Relaxed structures from a DFT study of Al(N(CH3)2)F2 adsorbed on Al-terminated Al3Ti(110)

They can include metastable forms and reference structures, such as a clean host or a free molecule. Learned potentials proposed many of the starting structures, and made any amorphous part.

A slab (Al67C2F2H6NTi18), relaxed in rev-vdW-DF2 with the first 48 atoms held:
96
Lattice="10.842 0 0 -2.7105 12.9145 0 0 0 25" pbc="T T F"
Al 1.355 2.152 6
Al 4.066 2.152 6
Al 6.776 2.152 6
Al 9.487 2.152 6
Al -1.355 6.457 6
Al 1.355 6.457 6
Al 4.066 6.457 6
Al 6.776 6.457 6
Al -1.355 10.762 6
Al 1.355 10.762 6
Al 4.066 10.762 6
Al 6.776 10.762 6
Al 0 0 7.355
Ti 2.711 0 7.355
Al 5.421 0 7.355
Ti 8.132 0 7.355
Ti 0 4.305 7.355
Al 2.71 4.305 7.355
Ti 5.421 4.305 7.355
Al 8.132 4.305 7.355
Al 0 8.61 7.355
Ti 2.711 8.61 7.355
Al 5.421 8.61 7.355
Ti 8.131 8.61 7.355
Al 1.355 2.152 8.71
Al 4.066 2.152 8.71
Al 6.776 2.152 8.71
Al 9.487 2.152 8.71
Al -1.355 6.457 8.71
Al 1.355 6.457 8.71
Al 4.066 6.457 8.71
Al 6.776 6.457 8.71
Al -1.355 10.762 8.71
Al 1.355 10.762 8.71
Al 4.066 10.762 8.71
Al 6.776 10.762 8.71
Ti 0 0 10.066
Al 2.711 0 10.066
Ti 5.421 0 10.066
Al 8.132 0 10.066
Al 0 4.305 10.066
Ti 2.71 4.305 10.066
Al 5.421 4.305 10.066
Ti 8.132 4.305 10.066
Ti 0 8.61 10.066
Al 2.711 8.61 10.066
Ti 5.421 8.61 10.066
Al 8.131 8.61 10.066
Al 1.35 2.148 11.408
Al 4.061 2.156 11.411
Al 6.774 2.156 11.413
Al 9.482 2.15 11.413
Al -1.351 6.455 11.377
Al 1.36 6.451 11.404
Al 4.07 6.456 11.388
Al 6.782 6.463 11.435
Al -1.351 10.762 11.373
Al 1.359 10.768 11.405
Al 4.069 10.764 11.373
Al 6.784 10.757 11.45
Ti -0.001 4.303 12.783
Ti 5.415 4.325 12.797
Ti 2.72 8.61 12.765
Ti 8.168 8.607 12.776
Ti -0.005 12.911 12.779
Ti 5.409 12.903 12.792
Al 0.04 8.604 12.905
Al 5.436 8.62 12.932
Al 5.408 0.023 12.957
Al 2.703 4.294 12.96
Al 8.126 4.339 13.008
Al 8.118 12.868 13.01
Al -1.314 6.479 13.994
Al 4.038 6.45 14.023
Al -1.317 10.731 13.977
Al 4.024 10.786 13.994
Al 1.346 2.149 14.059
Al 9.478 2.14 14.064
Al 4.062 2.159 14.068
Al 6.775 2.158 14.068
Al 1.361 6.463 14.058
Al 1.354 10.758 14.058
Al 6.742 6.471 14.188
Al 6.731 10.738 14.243
Al 8.014 8.599 15.562
F 6.904 7.153 15.948
H 5.068 9.035 16.239
N 6.9 10.118 16.151
H -2.233 11.342 16.528
F -1.613 8.443 16.724
C 5.637 9.763 16.834
H 5.01 10.661 16.986
C 7.644 11.083 16.995
H 7.064 12.014 17.121
H 5.844 9.316 17.822
H 7.856 10.65 17.986

A slab (Al67C2F2H6NTi18), relaxed in rev-vdW-DF2 with the first 48 atoms held:
96
Lattice="10.842 0 0 -2.7105 12.9145 0 0 0 25" pbc="T T F"
Al 1.355 2.152 6
Al 4.066 2.152 6
Al 6.776 2.152 6
Al 9.487 2.152 6
Al -1.355 6.457 6
Al 1.355 6.457 6
Al 4.066 6.457 6
Al 6.776 6.457 6
Al -1.355 10.762 6
Al 1.355 10.762 6
Al 4.066 10.762 6
Al 6.776 10.762 6
Al 0 0 7.355
Ti 2.711 0 7.355
Al 5.421 0 7.355
Ti 8.132 0 7.355
Ti 0 4.305 7.355
Al 2.71 4.305 7.355
Ti 5.421 4.305 7.355
Al 8.132 4.305 7.355
Al 0 8.61 7.355
Ti 2.711 8.61 7.355
Al 5.421 8.61 7.355
Ti 8.131 8.61 7.355
Al 1.355 2.152 8.71
Al 4.066 2.152 8.71
Al 6.776 2.152 8.71
Al 9.487 2.152 8.71
Al -1.355 6.457 8.71
Al 1.355 6.457 8.71
Al 4.066 6.457 8.71
Al 6.776 6.457 8.71
Al -1.355 10.762 8.71
Al 1.355 10.762 8.71
Al 4.066 10.762 8.71
Al 6.776 10.762 8.71
Ti 0 0 10.066
Al 2.711 0 10.066
Ti 5.421 0 10.066
Al 8.132 0 10.066
Al 0 4.305 10.066
Ti 2.71 4.305 10.066
Al 5.421 4.305 10.066
Ti 8.132 4.305 10.066
Ti 0 8.61 10.066
Al 2.711 8.61 10.066
Ti 5.421 8.61 10.066
Al 8.131 8.61 10.066
Al 6.774 2.147 11.408
Al 9.49 2.147 11.409
Al 1.357 2.158 11.411
Al 4.065 2.154 11.411
Al 1.352 6.466 11.402
Al 4.065 6.463 11.435
Al 6.777 6.452 11.368
Al 9.485 6.455 11.376
Al -1.356 10.765 11.407
Al 1.356 10.763 11.398
Al 4.064 10.762 11.402
Al 6.774 10.765 11.406
Ti 2.708 0 12.792
Ti -0.008 4.315 12.776
Ti 5.428 4.309 12.777
Ti 2.704 8.604 12.804
Ti 8.127 8.607 12.764
Ti 5.42 12.908 12.789
Al 8.13 4.266 12.938
Al -0.02 8.595 12.917
Al 5.428 8.579 12.924
Al -0.001 0.002 12.972
Al 2.715 4.378 13.031
Al 2.708 12.901 12.988
Al 6.81 6.429 13.985
Al 9.437 6.437 14.004
Al 1.338 10.739 14.04
Al 4.077 10.734 14.038
Al 1.354 2.166 14.059
Al 4.064 2.168 14.061
Al 6.768 2.154 14.065
Al 9.489 2.155 14.066
Al 1.256 6.449 14.108
Al -1.364 10.755 14.062
Al 6.775 10.755 14.053
Al 4.144 6.476 14.208
Al 2.619 8.305 15.611
F 1.276 7.063 15.894
N 4.018 7.023 16.139
H 5.488 8.564 16.067
H 2.809 5.332 16.632
C 5.198 7.711 16.7
H 6.064 7.025 16.769
F 2.423 9.429 16.857
C 3.657 5.901 17.036
H 4.516 5.213 17.139
H 4.974 8.089 17.712
H 3.383 6.272 18.038

A slab (Al67C2F2H6NTi18), relaxed in rev-vdW-DF2 with the first 48 atoms held:
96
Lattice="10.842 0 0 -2.7105 12.9145 0 0 0 25" pbc="T T F"
Al 1.355 2.152 6
Al 4.066 2.152 6
Al 6.776 2.152 6
Al 9.487 2.152 6
Al -1.355 6.457 6
Al 1.355 6.457 6
Al 4.066 6.457 6
Al 6.776 6.457 6
Al -1.355 10.762 6
Al 1.355 10.762 6
Al 4.066 10.762 6
Al 6.776 10.762 6
Al 0 0 7.355
Ti 2.711 0 7.355
Al 5.421 0 7.355
Ti 8.132 0 7.355
Ti 0 4.305 7.355
Al 2.71 4.305 7.355
Ti 5.421 4.305 7.355
Al 8.132 4.305 7.355
Al 0 8.61 7.355
Ti 2.711 8.61 7.355
Al 5.421 8.61 7.355
Ti 8.131 8.61 7.355
Al 1.355 2.152 8.71
Al 4.066 2.152 8.71
Al 6.776 2.152 8.71
Al 9.487 2.152 8.71
Al -1.355 6.457 8.71
Al 1.355 6.457 8.71
Al 4.066 6.457 8.71
Al 6.776 6.457 8.71
Al -1.355 10.762 8.71
Al 1.355 10.762 8.71
Al 4.066 10.762 8.71
Al 6.776 10.762 8.71
Ti 0 0 10.066
Al 2.711 0 10.066
Ti 5.421 0 10.066
Al 8.132 0 10.066
Al 0 4.305 10.066
Ti 2.71 4.305 10.066
Al 5.421 4.305 10.066
Ti 8.132 4.305 10.066
Ti 0 8.61 10.066
Al 2.711 8.61 10.066
Ti 5.421 8.61 10.066
Al 8.131 8.61 10.066
Al 1.356 2.153 11.398
Al 4.065 2.152 11.401
Al 6.774 2.155 11.405
Al 9.487 2.156 11.407
Al -1.353 6.462 11.411
Al 1.355 6.459 11.411
Al 4.064 6.452 11.408
Al 6.78 6.453 11.409
Al -1.358 10.771 11.402
Al 1.355 10.768 11.435
Al 4.067 10.757 11.368
Al 6.775 10.76 11.376
Ti -0.001 4.305 12.791
Ti 5.422 4.299 12.789
Ti 2.719 8.614 12.778
Ti 8.125 8.619 12.776
Ti -0.005 12.909 12.804
Ti 5.418 12.912 12.764
Al 5.421 8.57 12.938
Al 2.72 12.884 12.923
Al 8.114 12.899 12.917
Al 2.71 4.292 12.987
Al 8.132 4.307 12.971
Al 0.006 8.683 13.031
Al 1.34 2.13 14.04
Al 4.08 2.125 14.037
Al 4.102 10.733 13.985
Al 6.73 10.742 14.004
Al 6.778 2.145 14.053
Al 9.481 2.145 14.062
Al -1.354 6.471 14.059
Al 1.356 6.472 14.062
Al 4.059 6.46 14.065
Al 6.78 6.46 14.066
Al -1.451 10.753 14.108
Al 1.436 10.783 14.209
Al -0.091 12.613 15.611
F -1.43 11.368 15.894
N 1.312 11.335 16.139
H 2.778 12.88 16.058
H 0.11 9.643 16.64
C 2.493 12.028 16.694
H 3.361 11.345 16.761
F 2.421 0.823 16.855
C 0.956 10.215 17.041
H 1.817 9.532 17.146
H 2.272 12.408 17.706
H 0.681 10.59 18.041

A slab (Al67C2F2H6NTi18), relaxed in rev-vdW-DF2 with the first 48 atoms held:
96
Lattice="10.842 0 0 -2.7105 12.9145 0 0 0 25" pbc="T T F"
Al 1.355 2.152 6
Al 4.066 2.152 6
Al 6.776 2.152 6
Al 9.487 2.152 6
Al -1.355 6.457 6
Al 1.355 6.457 6
Al 4.066 6.457 6
Al 6.776 6.457 6
Al -1.355 10.762 6
Al 1.355 10.762 6
Al 4.066 10.762 6
Al 6.776 10.762 6
Al 0 0 7.355
Ti 2.711 0 7.355
Al 5.421 0 7.355
Ti 8.132 0 7.355
Ti 0 4.305 7.355
Al 2.71 4.305 7.355
Ti 5.421 4.305 7.355
Al 8.132 4.305 7.355
Al 0 8.61 7.355
Ti 2.711 8.61 7.355
Al 5.421 8.61 7.355
Ti 8.131 8.61 7.355
Al 1.355 2.152 8.71
Al 4.066 2.152 8.71
Al 6.776 2.152 8.71
Al 9.487 2.152 8.71
Al -1.355 6.457 8.71
Al 1.355 6.457 8.71
Al 4.066 6.457 8.71
Al 6.776 6.457 8.71
Al -1.355 10.762 8.71
Al 1.355 10.762 8.71
Al 4.066 10.762 8.71
Al 6.776 10.762 8.71
Ti 0 0 10.066
Al 2.711 0 10.066
Ti 5.421 0 10.066
Al 8.132 0 10.066
Al 0 4.305 10.066
Ti 2.71 4.305 10.066
Al 5.421 4.305 10.066
Ti 8.132 4.305 10.066
Ti 0 8.61 10.066
Al 2.711 8.61 10.066
Ti 5.421 8.61 10.066
Al 8.131 8.61 10.066
Al 1.353 2.155 11.406
Al 4.066 2.156 11.407
Al 6.777 2.153 11.398
Al 9.486 2.152 11.401
Al 1.359 6.452 11.409
Al 4.068 6.462 11.411
Al 6.776 6.459 11.411
Al 9.485 6.452 11.408
Al -1.354 10.757 11.368
Al 1.354 10.76 11.376
Al 4.063 10.771 11.402
Al 6.776 10.768 11.435
Ti 0.001 4.299 12.789
Ti 5.42 4.305 12.791
Ti 2.704 8.619 12.776
Ti 8.139 8.613 12.777
Ti -0.003 12.912 12.764
Ti 5.416 12.909 12.804
Al 0 8.57 12.938
Al -2.701 12.884 12.923
Al 2.692 12.899 12.917
Al 2.711 4.307 12.972
Al 8.131 4.291 12.988
Al 5.427 8.683 13.031
Al 6.761 2.129 14.04
Al 9.5 2.125 14.037
Al -1.32 10.733 13.985
Al 1.308 10.742 14.004
Al 1.357 2.145 14.053
Al 4.06 2.145 14.062
Al 1.359 6.46 14.066
Al 4.067 6.471 14.059
Al 6.776 6.472 14.061
Al 9.48 6.459 14.065
Al 3.969 10.753 14.107
Al 6.856 10.781 14.208
Al 5.331 12.611 15.611
F 3.987 11.372 15.893
N 6.73 11.329 16.139
H -2.642 12.87 16.066
H 5.523 9.637 16.629
C 7.911 12.016 16.699
H -2.065 11.33 16.765
F 7.848 0.822 16.855
C 6.369 10.206 17.035
H 7.229 9.52 17.139
H 7.689 12.393 17.712
H 6.093 10.577 18.037
